Relaxed crystal structures

Pd3Sn2S2 (R-3m), relaxed in r2SCAN:
{"group": "R-3m", "cell": {"a": 5.938, "c": 13.376}, "sites": [["Pd", "9d", 0.5, 0, 0.5], ["Sn", "3a", 0, 0, 0], ["Sn", "3b", 0, 0, 0.5], ["S", "6c", 0, 0, 0.2866]]}

Ni3CdSnS2 (R-3m), relaxed in r2SCAN:
{"group": "R-3m", "cell": {"a": 5.325, "c": 13.666}, "sites": [["Ni", "9d", 0.5, 0, 0.5], ["Cd", "3a", 0, 0, 0], ["Sn", "3b", 0, 0, 0.5], ["S", "6c", 0, 0, 0.2777]]}

Ni3GaSnS2 (R-3m), relaxed in r2SCAN:
{"group": "R-3m", "cell": {"a": 5.392, "c": 12.775}, "sites": [["Ni", "9d", 0.5, 0, 0.5], ["Ga", "3a", 0, 0, 0], ["Sn", "3b", 0, 0, 0.5], ["S", "6c", 0, 0, 0.2822]]}

Pd3InSnS2 (R-3m), relaxed in r2SCAN:
{"group": "R-3m", "cell": {"a": 5.85, "c": 13.509}, "sites": [["Pd", "9d", 0.5, 0, 0.5], ["In", "3a", 0, 0, 0], ["Sn", "3b", 0, 0, 0.5], ["S", "6c", 0, 0, 0.2871]]}
